Relaxed crystal structures

AgScMoO5 (I4/mmm), relaxed in r2SCAN:
{"group": "I4/mmm", "cell": {"a": 6.705, "c": 12.394}, "sites": [["Ag", "4c", 0, 0.5, 0], ["Sc", "4d", 0, 0.5, 0.25], ["Mo", "4e", 0, 0, 0.1853], ["O", "4e", 0, 0, 0.3226], ["O", "16n", 0, 0.2739, 0.1477]]}

AgScMoO5 (Pnma), relaxed in r2SCAN:
{"group": "Pnma", "cell": {"a": 7.741, "b": 7.098, "c": 8.672}, "sites": [["Ag", "4a", 0, 0, 0], ["Sc", "4c", 0.1756, 0.25, 0.7196], ["Mo", "4c", 0.3975, 0.25, 0.1098], ["O", "4c", 0.4261, 0.25, 0.6649], ["O", "4c", 0.2447, 0.25, 0.9603], ["O", "4c", 0.1012, 0.25, 0.4814], ["O", "8d", 0.3638, 0.0469, 0.2236]]}

AgScMoO5 (C2/m), relaxed in r2SCAN:
{"group": "C2/m", "cell": {"a": 9.337, "b": 7.112, "c": 8.801, "beta": 116.38}, "sites": [["Ag", "4e", 0.25, 0.25, 0], ["Sc", "4i", 0.9453, 0, 0.8004], ["Mo", "4i", 0.301, 0, 0.6711], ["O", "4i", 0.1479, 0, 0.0333], ["O", "4i", 0.1261, 0, 0.7006], ["O", "4i", 0.2478, 0, 0.4526], ["O", "8j", 0.4171, 0.2023, 0.7684]]}

AgScMoO5 (Pna21), relaxed in r2SCAN:
{"group": "Pna2_1", "cell": {"a": 13.097, "b": 6.996, "c": 11.241}, "sites": [["Ag", "4a", 0.192, 0.8425, 0.688], ["Ag", "4a", 0.1398, 0.6852, 0.9066], ["Sc", "4a", 0.3905, 0.5795, -0.0867], ["Sc", "4a", 0.2069, 0.3323, 0.7078], ["Mo", "4a", 0.4831, 0.3234, 0.6571], ["Mo", "4a", 0.1757, 0.5822, 0.4279], ["O", "4a", 0.482, 0.5294, 0.7473], ["O", "4a", 0.4661, 0.3589, 0.4942], ["O", "4a", 0.3558, 0.2358, 0.6756], ["O", "4a", 0.5507, 0.128, 0.7224], ["O", "4a", 0.2437, 1.037, 0.3253], ["O", "4a", 0.1408, 0.1162, 0.5928], ["O", "4a", 0.1125, 0.3771, 0.3765], ["O", "4a", 0.0931, 0.7799, 0.4328], ["O", "4a", 0.2875, 0.6214, 0.3429], ["O", "4a", 0.2168, 0.5452, 0.5766]]}

NaScMoO5 (Pna21), no spin, relaxed in r2SCAN:
{"group": "Pna2_1", "cell": {"a": 13.17, "b": 6.367, "c": 10.755}, "sites": [["Na", "4a", 0.1203, 0.804, 0.688], ["Na", "4a", 0.0867, 0.4008, 0.9116], ["Sc", "4a", 0.3984, 0.5652, -0.1206], ["Sc", "4a", 0.2079, 0.3043, 0.6644], ["Mo", "4a", 0.4774, 0.2742, 0.6154], ["Mo", "4a", 0.1983, 0.6119, 0.3941], ["O", "4a", 0.464, 0.5179, 0.6965], ["O", "4a", 0.4642, 0.2727, 0.4489], ["O", "4a", 0.3524, 0.1682, 0.6458], ["O", "4a", 0.5562, 0.0733, 0.688], ["O", "4a", 0.234, 0.9191, 0.335], ["O", "4a", 0.1242, 0.1079, 0.5635], ["O", "4a", 0.1516, 0.368, 0.342], ["O", "4a", 0.074, 0.7467, 0.4139], ["O", "4a", 0.32, 0.5889, 0.31], ["O", "4a", 0.2347, 0.5762, 0.5529]]}

AgScMoO5 (P-4), relaxed in r2SCAN:
{"group": "P-4", "cell": {"a": 8.608, "c": 8.61}, "sites": [["Ag", "4h", 0.2381, 0.2604, 0.7516], ["Sc", "4h", 0.1321, 0.1324, 0.1323], ["Mo", "1b", 0, 0, 0.5], ["Mo", "2g", 0, 0.5, 0.0025], ["Mo", "1d", 0.5, 0.5, 0.5], ["O", "4h", 0.1103, 0.1102, 0.8897], ["O", "4h", 0.3779, 0.1167, 0.1143], ["O", "4h", 0.1172, 0.3785, 0.1195], ["O", "4h", 0.1175, 0.1163, 0.3783], ["O", "4h", 0.3572, 0.4129, 0.6178]]}

AgScMoO5 (P63/mmc), relaxed in r2SCAN:
{"group": "P6_3/mmc", "cell": {"a": 11.059, "c": 7.184}, "sites": [["Ag", "6g", 0.5, 0, 0], ["Sc", "6h", 0.2209, 0.4418, 0.25], ["Mo", "6h", 0.8266, 0.6532, 0.25], ["O", "6h", 0.4321, 0.8642, 0.25], ["O", "12j", 0.0097, 0.2574, 0.25], ["O", "12k", 0.2258, 0.4516, 0.5463]]}

AgScMoO5 (Cmce), relaxed in r2SCAN:
{"group": "Cmce", "cell": {"a": 7.062, "b": 15.432, "c": 9.985}, "sites": [["Ag", "8e", 0.25, 0.9691, 0.25], ["Sc", "8f", 0, 0.0987, 0.034], ["Mo", "8f", 0, 0.1644, 0.4045], ["O", "8f", 0, 0.9785, 0.1303], ["O", "8f", 0, 0.1577, 0.2288], ["O", "8f", 0, 0.2743, 0.4501], ["O", "16g", 0.202, 0.1108, 0.4687]]}

AgScMoO5 (C2/c), relaxed in r2SCAN:
{"group": "C2/c", "cell": {"a": 8.588, "b": 8.539, "c": 7.697, "beta": 124.98}, "sites": [["Ag", "4c", 0.25, 0.25, 0], ["Sc", "4b", 0, 0.5, 0], ["Mo", "4e", 0, 0.1288, 0.25], ["O", "4e", 0, 0.579, 0.25], ["O", "8f", 0.1953, 0.0051, 0.3266], ["O", "8f", 0.9635, 0.2534, 0.0471]]}

AgScMoO5 (Pnma), relaxed in r2SCAN:
{"group": "Pnma", "cell": {"a": 6.448, "b": 3.806, "c": 17.816}, "sites": [["Ag", "4c", 0.8813, 0.75, 0.2051], ["Sc", "4c", 0.8199, 0.25, 0.0337], ["Mo", "4c", 0.2714, 0.25, 0.1192], ["O", "4c", 0.753, 0.25, 0.8974], ["O", "4c", 0.15, 0.25, 1.0029], ["O", "4c", 0.5265, 0.25, 0.0781], ["O", "4c", -0.0354, 0.25, 0.1344], ["O", "4c", 0.3269, 0.25, 0.2155]]}

AgScMoO5 (P21/c), relaxed in r2SCAN:
{"group": "P2_1/c", "cell": {"a": 10.18, "b": 7.536, "c": 5.818, "beta": 99.72}, "sites": [["Ag", "4e", 0.093, 0.1434, 0.3662], ["Sc", "4e", 0.5066, 0.6565, 0.1601], ["Mo", "4e", 0.219, 0.5721, 0.4728], ["O", "4e", 0.2902, 0.4137, 0.6851], ["O", "4e", 0.1228, 0.4475, 0.2477], ["O", "4e", 0.362, 0.6918, 0.4073], ["O", "4e", 0.1164, 0.7056, 0.6129], ["O", "4e", 0.4486, 0.3974, 0.1586]]}

AgScMoO5 (Cccm), relaxed in r2SCAN:
{"group": "Cccm", "cell": {"a": 15.473, "b": 9.796, "c": 7.12}, "sites": [["Ag", "8g", 0.2817, 0, 0.25], ["Sc", "8l", 0.1525, 0.2094, 0], ["Mo", "8l", 0.0923, 0.8213, 0], ["O", "8l", 0.2723, 0.119, 0], ["O", "8l", 0.0996, 1.0001, 0], ["O", "8l", 0.9853, 0.7597, 0], ["O", "16m", 0.1454, 0.7617, 0.2045]]}

AgScMoO5 (Cmce), relaxed in r2SCAN:
{"group": "Cmce", "cell": {"a": 7.088, "b": 9.492, "c": 15.83}, "sites": [["Ag", "8c", 0.25, 0.25, 0], ["Sc", "8f", 0, 0.032, 0.0987], ["Mo", "8f", 0, 0.4366, 0.1621], ["O", "8f", 0, 0.1323, 0.9819], ["O", "8f", 0, 0.2531, 0.1442], ["O", "8f", 0, 0.4648, 0.2717], ["O", "16g", 0.2023, 0.5134, 0.1147]]}

AgScMoO5 (P212121), relaxed in r2SCAN:
{"group": "P2_12_12_1", "cell": {"a": 6.393, "b": 3.945, "c": 17.931}, "sites": [["Ag", "4a", 0.8839, 0.7354, 0.4592], ["Sc", "4a", 0.8181, 0.1329, 0.2817], ["Mo", "4a", 0.2701, 0.1829, 0.3646], ["O", "4a", 0.75, 0.1307, 0.1519], ["O", "4a", 0.1503, 0.1334, 0.2521], ["O", "4a", 0.5244, 0.1096, 0.3244], ["O", "4a", 0.9678, 0.114, 0.3807], ["O", "4a", 0.3256, 0.1384, 0.4599]]}

AgScMoO5 (Pca21), relaxed in r2SCAN:
{"group": "Pca2_1", "cell": {"a": 5.863, "b": 13.633, "c": 5.089}, "sites": [["Ag", "4a", 0.6301, 0.5056, 0.42], ["Sc", "4a", 0.9291, 0.078, 0.253], ["Mo", "4a", 0.4313, 0.2644, 0.252], ["O", "4a", 0.6494, 0.0123, 0.418], ["O", "4a", 0.6154, 0.1784, 0.0973], ["O", "4a", 0.1406, 0.193, 0.0622], ["O", "4a", 0.6175, 0.3547, 0.3675], ["O", "4a", 0.1595, 0.3437, 0.4597]]}

AgScMoO5 (Cmce), relaxed in r2SCAN+rVV10:
{"group": "Cmce", "cell": {"a": 7.054, "b": 15.356, "c": 9.905}, "sites": [["Ag", "8e", 0.25, 0.9685, 0.25], ["Sc", "8f", 0, 0.0988, 0.0342], ["Mo", "8f", 0, 0.1633, 0.4067], ["O", "8f", 0, 0.9783, 0.1314], ["O", "8f", 0, 0.1575, 0.2296], ["O", "8f", 0, 0.2737, 0.4531], ["O", "16g", 0.2019, 0.1093, 0.4712]]}
